Relaxed structures from a DFT study of one Ti atom on free-standing monolayer h-BN with a Stone-Wales defect

They can include metastable forms and reference structures, such as a clean host or a free molecule. Learned potentials proposed many of the starting structures, and made any amorphous part.

A slab (B36N36Ti), relaxed in r2SCAN+rVV10:
73
Lattice="14.9964 0 0 -7.4982 12.9873 0 0 0 14" pbc="T T F"
Ti 0.307 1.419 5.667
N 6.763 10.256 6.633
B 5.521 11.008 6.756
B 6.81 8.862 6.859
N 4.267 10.353 6.872
B 7.913 11.075 6.9
N 5.645 12.435 6.943
N 5.555 8.186 7.011
N 8.093 8.218 7.048
B 4.303 8.927 7.039
B 3.069 11.135 7.097
B 7.109 12.533 7.075
B 11.958 0.258 7.208
B 9.303 9.006 7.165
N -5.765 10.478 7.153
N 3.144 12.579 7.2
B 5.604 6.794 7.324
B 8.124 6.791 7.253
N 3.064 8.268 7.321
N 1.805 10.45 7.258
B 9.387 0.319 7.375
N 6.872 6.082 7.365
N 9.383 6.081 7.381
B 10.609 6.835 7.43
N -4.435 8.295 7.356
B 1.816 9.013 7.376
B 0.558 11.182 7.386
B -4.554 11.252 7.445
N 0.594 12.621 7.428
N 11.998 1.709 7.475
N 9.428 1.759 7.478
B 10.712 2.452 7.499
N 8.157 3.928 7.54
N 10.681 3.906 7.538
B 9.415 4.636 7.482
B -0.698 9.047 7.536
B -3.215 9.058 7.461
N -3.264 10.52 7.482
N -0.716 10.489 7.472
B -1.984 11.215 7.524
B 6.831 0.356 7.572
B 8.164 2.486 7.563
B 11.916 4.65 7.635
B 6.899 4.657 7.563
N -3.13 6.112 7.587
N 4.367 6.136 7.618
B 3.11 6.868 7.614
N -1.952 8.332 7.565
N 0.564 8.324 7.57
N -1.968 12.657 7.612
N 0.266 0.586 7.746
N 6.888 1.793 7.652
B 13.242 2.448 7.698
B -1.914 6.883 7.66
N -4.572 12.716 7.709
B 4.267 0.399 7.773
B 5.648 2.527 7.807
N -1.812 3.925 7.801
N 5.648 3.97 7.778
N -0.659 6.181 7.841
B 0.594 6.9 7.781
B 1.758 0.645 7.91
N -0.371 1.887 7.91
B 4.411 4.729 7.868
N 1.868 6.207 7.894
N 4.383 1.838 7.959
B -0.623 4.746 7.984
B 3.211 2.641 8.195
B 0.742 2.729 8.242
N 3.176 4.073 8.172
B 1.915 4.805 8.151
N 1.964 1.99 8.333
N 0.651 4.129 8.273

A slab (B36N36Ti, net moment 2 μB), relaxed in r2SCAN+rVV10:
73
Lattice="14.9964 0 0 -7.4982 12.9873 0 0 0 14" pbc="T T F"
Ti 0.612 1.087 5.952
B 1.882 0.348 7.99
B 14.343 0.348 7.99
B 4.37 0.356 8.027
B 6.865 0.359 8.028
B 9.36 0.359 8.028
B 11.855 0.356 8.027
N -0.635 1.801 7.979
N 1.864 1.801 7.979
N 4.365 1.801 8.008
N 6.863 1.802 8.019
N 9.362 1.802 8.019
N 11.86 1.801 8.007
B 0.614 2.544 7.995
B 3.123 2.529 7.992
B 5.615 2.524 8.01
B 8.112 2.524 8.014
B 10.61 2.524 8.01
B 13.102 2.529 7.992
N -1.886 3.967 8.011
N 0.614 3.98 8.048
N 3.114 3.967 8.012
N 5.613 3.966 8.007
N 8.112 3.966 8.008
N 10.611 3.966 8.007
B -0.637 4.694 8.034
B 1.865 4.695 8.034
B 4.365 4.689 8.012
B 6.863 4.688 8.007
B 9.362 4.688 8.006
B 11.86 4.689 8.012
N -3.135 6.131 8.021
N -0.637 6.134 8.042
N 1.865 6.134 8.042
N 4.364 6.131 8.022
N 6.863 6.131 8.007
N 9.362 6.131 8.007
B -1.886 6.854 8.032
B 0.614 6.854 8.044
B 3.115 6.854 8.032
B 5.614 6.852 8.015
B 8.112 6.851 8.005
B 10.611 6.852 8.014
N -4.385 8.294 8.017
N -1.885 8.295 8.036
N 0.614 8.296 8.046
N 3.113 8.295 8.036
N 5.613 8.294 8.018
N 8.112 8.295 8.002
B -3.134 9.015 8.028
B -0.635 9.017 8.042
B 1.864 9.017 8.042
B 4.362 9.015 8.028
B 6.862 9.014 8.006
B 9.363 9.014 8.006
N -5.633 10.459 8.003
N -3.132 10.457 8.034
N -0.635 10.459 8.043
N 1.863 10.459 8.043
N 4.361 10.457 8.034
N 6.862 10.459 8.003
B -4.379 11.176 8.025
B -1.883 11.18 8.038
B 0.614 11.181 8.04
B 3.112 11.18 8.038
B 5.608 11.176 8.025
B 8.112 11.17 7.986
N -6.884 12.625 7.975
N -4.373 12.617 8.04
N -1.882 12.623 8.035
N 0.614 12.624 8.033
N 3.11 12.623 8.035
N 5.601 12.617 8.04

A slab (B36N36Ti), relaxed in r2SCAN+rVV10:
73
Lattice="14.9964 0 0 -7.4982 12.9873 0 0 0 14" pbc="T T F"
B 7.984 11.161 6.018
B 7.246 12.629 6.01
N 6.8 10.302 6.105
B 5.547 11.025 6.083
N 5.721 12.462 6.141
N 4.297 10.363 6.18
B 6.853 8.898 6.308
B 12.007 0.279 6.44
N 5.6 8.219 6.424
N 8.132 8.245 6.416
B 4.34 8.946 6.39
N -5.707 10.505 6.374
B 3.102 11.146 6.367
N 3.192 12.591 6.444
B 9.347 9.039 6.463
N 1.843 10.458 6.535
B 9.431 0.331 6.615
B 8.164 6.812 6.589
N -4.394 8.312 6.641
N 3.101 8.279 6.635
B 0.598 11.191 6.645
N 12.038 1.721 6.704
N 9.467 1.77 6.715
B 10.752 2.463 6.739
N 6.912 6.102 6.696
N 9.421 6.097 6.681
B 5.645 6.812 6.669
B 10.649 6.851 6.715
B 1.853 9.021 6.661
B -3.168 9.067 6.72
N -3.213 10.527 6.727
N -0.672 10.496 6.731
B -4.5 11.261 6.663
N 0.638 12.631 6.67
B 6.873 0.365 6.803
B 8.202 2.497 6.805
N 8.195 3.939 6.804
N 10.717 3.916 6.798
B 9.453 4.649 6.757
B 6.937 4.669 6.841
N -1.909 8.337 6.822
N 0.602 8.328 6.836
B -0.657 9.053 6.796
B -1.938 11.222 6.768
N -1.925 12.665 6.839
N 6.926 1.803 6.88
B 11.956 4.655 6.893
N -3.092 6.12 6.852
N 4.403 6.143 6.9
B -1.874 6.887 6.914
B 3.143 6.871 6.893
N -4.533 12.724 6.926
B 4.305 0.405 6.986
N 0.266 0.527 7.046
B 13.29 2.439 6.972
B 5.684 2.533 7.028
N -1.777 3.924 7.049
N 5.684 3.976 7.018
B 0.629 6.899 7.026
B 4.442 4.727 7.102
N -0.62 6.179 7.079
N 1.9 6.201 7.128
B 1.779 0.624 7.154
N 4.418 1.842 7.16
N -0.363 1.862 7.225
B -0.586 4.74 7.208
B 1.942 4.79 7.347
B 3.235 2.631 7.376
N 3.204 4.062 7.357
N 1.991 1.976 7.513
B 0.755 2.701 7.459
N 0.685 4.109 7.46
Ti 6.82 11.789 7.99

A slab (B36N36Ti), relaxed in r2SCAN+rVV10:
73
Lattice="14.9964 0 0 -7.4982 12.9873 0 0 0 14" pbc="T T F"
N 0.702 0.228 5.551
B 1.871 0.509 6.346
B 7.346 12.627 6.393
N -4.413 12.664 6.562
B 4.355 0.373 6.708
N -1.877 12.641 6.749
B 11.981 0.344 6.828
B 6.888 0.362 6.786
B 9.425 0.354 6.812
N 4.38 1.815 6.818
N 6.9 1.802 6.838
N -3.161 10.497 6.833
N -0.632 10.479 6.816
N 1.883 10.466 6.836
B -4.425 11.236 6.79
B -1.893 11.201 6.782
B 0.629 11.19 6.801
B 3.138 11.175 6.833
N 5.753 12.532 6.762
N 0.656 12.631 6.785
N 3.2 12.621 6.786
N 9.426 1.794 6.879
B 5.639 2.519 6.882
B 8.16 2.513 6.901
N 0.621 8.314 6.948
B -0.633 9.038 6.904
B 1.875 9.022 6.922
B -3.144 9.054 6.945
N 4.364 10.421 6.947
N 1.878 1.833 6.983
N 11.959 1.78 7.044
B 3.131 2.537 6.975
B 10.685 2.506 6.986
N 5.642 3.957 6.997
N 8.152 3.953 6.994
B 6.895 4.669 7.032
B 9.402 4.674 7.043
B 3.126 6.844 7.046
B -1.876 6.882 7.041
B 0.627 6.872 7.034
N -4.389 8.324 7.034
N -1.888 8.327 6.963
N 3.118 8.285 7
B 4.367 8.98 7.033
N -5.674 10.511 7.049
B 5.61 11.095 6.976
N 3.137 3.974 7.087
N 10.657 3.953 7.053
B 1.887 4.702 7.103
B 4.387 4.677 7.053
B 11.892 4.702 7.093
N 1.876 6.143 7.059
N 4.377 6.116 7.074
N 6.888 6.111 7.108
N 9.39 6.122 7.086
N -3.12 6.151 7.062
N -0.624 6.161 7.089
B 5.627 6.816 7.104
B 8.138 6.833 7.126
B 10.625 6.871 7.061
N 5.611 8.252 7.13
B 9.355 9.049 7.094
N -1.856 3.992 7.188
N 0.64 4.001 7.184
B -0.611 4.72 7.174
N 8.128 8.278 7.179
B 6.861 8.945 7.197
N 6.834 10.376 7.239
B 8.032 11.173 7.164
B 13.18 2.549 7.324
B 0.644 2.557 7.276
N -0.581 1.915 7.711
Ti 14.428 0.126 8.449

A slab (B36N36Ti), relaxed in r2SCAN+rVV10:
73
Lattice="14.9964 0 0 -7.4982 12.9873 0 0 0 14" pbc="T T F"
Ti 13.912 0.484 5.676
N -6.863 12.859 6.415
N -0.643 2.091 6.663
B 1.89 0.419 6.902
N 1.895 1.872 7.008
B 0.632 2.637 6.999
B 13.165 2.618 7.224
B 3.131 2.542 7.325
N -4.435 12.624 7.349
B 4.346 0.346 7.435
N 4.375 1.793 7.404
N 11.964 1.769 7.409
N 0.643 4.019 7.437
N 3.135 3.968 7.546
B 7.399 12.465 7.532
B 6.887 0.338 7.591
B 9.436 0.328 7.626
B 12.017 0.305 7.551
N 6.897 1.778 7.577
N 9.428 1.769 7.598
B 5.634 2.496 7.551
B 8.159 2.488 7.636
B 10.687 2.486 7.567
N -1.863 4.012 7.588
B -0.609 4.724 7.602
B 1.887 4.701 7.608
N 5.787 12.463 7.571
N -1.887 12.619 7.574
N 0.66 12.61 7.647
N 5.638 3.934 7.681
N 8.15 3.927 7.738
N 10.657 3.935 7.687
B 4.383 4.657 7.715
B 11.886 4.697 7.737
B -4.444 11.207 7.727
B -1.9 11.183 7.697
B 0.63 11.172 7.744
N 3.219 12.595 7.663
B 6.891 4.642 7.803
B 9.401 4.649 7.795
N 1.876 6.129 7.816
N -0.623 6.154 7.794
B 0.628 6.861 7.84
N -3.17 10.482 7.783
N -0.636 10.467 7.771
N 1.885 10.452 7.835
B 3.148 11.154 7.824
N -3.123 6.136 7.873
N 4.372 6.086 7.9
N 9.389 6.09 7.945
B 3.125 6.823 7.915
B -1.878 6.867 7.865
N -1.89 8.314 7.893
N 0.62 8.303 7.888
B -3.148 9.035 7.906
B -0.635 9.026 7.853
B 1.876 9.007 7.911
N 6.884 6.075 7.979
B 5.621 6.781 8.02
B 10.622 6.845 7.951
N -4.388 8.294 8.003
N 3.116 8.263 7.992
N 4.367 10.399 7.992
B 5.625 11.061 7.993
B 8.136 6.796 8.051
B 4.366 8.954 8.07
B 9.358 9.008 8.117
N -5.665 10.47 8.086
N 5.605 8.21 8.152
N 8.128 8.235 8.2
B 8.033 11.095 8.219
B 6.855 8.901 8.254
N 6.827 10.324 8.324

A slab (B36N36Ti), relaxed in r2SCAN+rVV10:
73
Lattice="14.9964 0 0 -7.4982 12.9873 0 0 0 14" pbc="T T F"
B 4.366 4.717 5.827
N 4.355 6.157 5.776
B 3.101 6.881 5.818
B 5.607 6.867 5.827
N 3.116 4.008 5.899
N 5.614 3.99 5.863
B 6.867 4.707 5.88
N 1.851 6.174 5.865
N 6.862 6.151 5.864
B 0.597 6.893 5.945
N 3.089 8.318 5.862
N 5.596 8.305 5.899
B 1.84 9.047 5.942
N 6.865 1.829 6.022
B 8.12 2.545 6.012
B 5.618 2.552 5.994
N 8.116 3.987 5.954
B 1.866 4.741 5.957
B 9.368 4.705 6.01
N -0.652 6.179 6.018
N 9.36 6.152 6.018
B 8.11 6.867 5.994
N 0.588 8.334 5.963
B 4.337 9.022 5.95
N 1.835 10.486 6.012
B 6.853 0.389 6.093
B 9.355 0.381 6.106
N 4.37 1.84 6.143
N 9.368 1.824 6.085
B 10.629 2.538 6.136
B 3.137 2.589 6.129
N 0.626 4.044 6.127
N 10.616 3.986 6.085
B -0.642 4.738 6.103
B 11.86 4.72 6.108
N -3.146 6.166 6.079
B -1.903 6.897 6.069
B 10.602 6.882 6.088
N -1.913 8.343 6.115
N 8.101 8.305 6.142
B 6.834 8.993 6.133
B -0.661 9.056 6.069
N 4.321 10.446 6.11
N -0.669 10.497 6.117
B 0.587 11.211 6.068
B 3.086 11.199 6.091
N 0.6 12.652 6.08
Ti 14.895 0.083 6.217
N 11.878 1.816 6.246
N -1.887 4.01 6.172
N -4.401 8.326 6.191
B -3.162 9.064 6.235
B -1.916 11.219 6.241
N 3.098 12.64 6.164
N -1.899 12.66 6.202
B 4.367 0.402 6.337
B 11.861 0.361 6.277
B 13.131 2.561 6.284
B 9.348 9.027 6.32
N -0.595 1.919 6.412
B 0.635 2.631 6.373
N -3.178 10.511 6.372
B 5.546 11.146 6.353
N 5.559 12.567 6.398
N 1.914 1.913 6.475
N 6.801 10.392 6.48
B -4.417 11.231 6.645
N -5.662 10.44 6.686
N -4.358 12.703 6.73
B 8 10.89 7.112
B 2.095 0.651 7.177
N 1.113 0.295 8.141
B -6.883 12.075 8.224

A slab (B36N36Ti, net moment 2 μB), relaxed in r2SCAN+rVV10:
73
Lattice="14.9964 0 0 -7.4982 12.9873 0 0 0 14" pbc="T T F"
Ti 6.951 11.797 5.237
N 6.783 10.283 7.033
B 5.529 11.024 7.192
B 6.836 8.879 7.264
N 4.281 10.372 7.303
N 5.58 8.21 7.424
B 7.947 11.111 7.366
N 5.679 12.45 7.389
N 8.118 8.244 7.465
B 4.323 8.946 7.462
B 3.088 11.16 7.529
B 11.981 0.292 7.64
B 9.333 9.033 7.608
N -5.732 10.498 7.616
N 3.172 12.606 7.625
B 7.139 12.551 7.605
B 5.629 6.817 7.746
B 8.151 6.815 7.678
N 3.087 8.291 7.749
N 1.828 10.476 7.694
B 9.412 0.347 7.803
N 6.898 6.107 7.786
N 9.41 6.107 7.814
N -4.408 8.319 7.801
B 1.839 9.038 7.811
B 0.581 11.209 7.823
N 12.032 1.734 7.904
N 9.456 1.785 7.907
B 10.744 2.477 7.931
B 9.443 4.66 7.916
B 10.638 6.859 7.87
B -3.189 9.085 7.91
N -3.237 10.547 7.93
N -0.691 10.516 7.912
B -4.527 11.281 7.892
N 0.62 12.648 7.859
B 6.854 0.383 8.003
B 8.19 2.511 7.993
N 10.709 3.931 7.976
N 8.184 3.953 7.969
B 6.925 4.681 7.99
N -3.103 6.136 8.03
N 4.393 6.162 8.045
B 3.133 6.89 8.044
N -1.926 8.358 8.012
N 0.589 8.35 8.009
B -0.673 9.073 7.979
B -1.959 11.242 7.965
N -1.944 12.685 8.044
N 0.297 0.642 8.146
N 6.913 1.819 8.08
B 11.947 4.672 8.078
B -1.888 6.909 8.104
N -4.554 12.748 8.133
B 4.286 0.427 8.201
B 13.29 2.466 8.154
B 5.672 2.552 8.236
N -1.784 3.948 8.247
N 5.675 3.996 8.206
B 0.618 6.925 8.22
B 1.767 0.679 8.343
B 4.435 4.753 8.298
N -0.633 6.207 8.281
N 1.893 6.232 8.328
N -0.346 1.915 8.366
N 4.407 1.865 8.384
B -0.595 4.77 8.425
B 3.231 2.665 8.625
N 3.202 4.099 8.601
B 1.938 4.828 8.586
B 0.756 2.751 8.687
N 0.677 4.155 8.712
N 1.988 2.019 8.763

A slab (B36N36Ti, net moment 2 μB), relaxed in r2SCAN+rVV10:
73
Lattice="14.9964 0 0 -7.4982 12.9873 0 0 0 14" pbc="T T F"
B 1.887 0.348 6.014
B 14.347 0.348 6.004
B 4.375 0.357 5.982
B 6.869 0.359 5.979
B 9.365 0.359 5.974
B 11.859 0.357 5.968
N -0.631 1.802 6.018
N 1.868 1.802 6.029
N 4.369 1.802 6.004
N 6.868 1.802 5.99
N 9.366 1.802 5.985
N 11.864 1.802 5.989
B 0.619 2.545 6.01
B 3.127 2.529 6.021
B 5.62 2.524 6.002
B 8.117 2.524 5.993
B 10.614 2.524 5.992
B 13.106 2.529 6.006
N -1.881 3.968 5.992
N 0.619 3.981 5.961
N 3.119 3.968 6.002
N 5.618 3.967 6.005
N 8.117 3.967 6.001
N 10.616 3.967 5.998
B -0.632 4.695 5.973
B 1.87 4.695 5.978
B 4.37 4.69 6.001
B 6.868 4.688 6.003
B 9.366 4.688 6
B 11.864 4.69 5.993
N -3.131 6.131 5.985
N -0.632 6.135 5.967
N 1.869 6.135 5.97
N 4.368 6.132 5.989
N 6.867 6.131 6.001
N 9.366 6.131 5.999
B -1.882 6.854 5.975
B 0.619 6.855 5.965
B 3.119 6.854 5.978
B 5.618 6.852 5.993
B 8.117 6.852 6.001
B 10.616 6.852 5.991
N -4.38 8.295 5.987
N -1.881 8.296 5.97
N 0.619 8.297 5.962
N 3.118 8.296 5.97
N 5.617 8.295 5.985
N 8.117 8.295 6
B -3.13 9.015 5.976
B -0.631 9.017 5.965
B 1.868 9.017 5.964
B 4.367 9.015 5.974
B 6.867 9.015 5.994
B 9.367 9.015 5.996
N -5.629 10.459 5.997
N -3.128 10.457 5.97
N -0.63 10.46 5.963
N 1.868 10.46 5.961
N 4.365 10.457 5.964
N 6.866 10.459 5.992
B -4.375 11.177 5.978
B -1.879 11.18 5.968
B 0.619 11.181 5.965
B 3.116 11.18 5.962
B 5.612 11.177 5.969
B 8.117 11.171 6.011
N -6.88 12.625 6.022
N -4.368 12.618 5.966
N -1.877 12.624 5.973
N 0.619 12.624 5.971
N 3.114 12.624 5.963
N 5.605 12.618 5.952
Ti 0.603 1.077 8.048
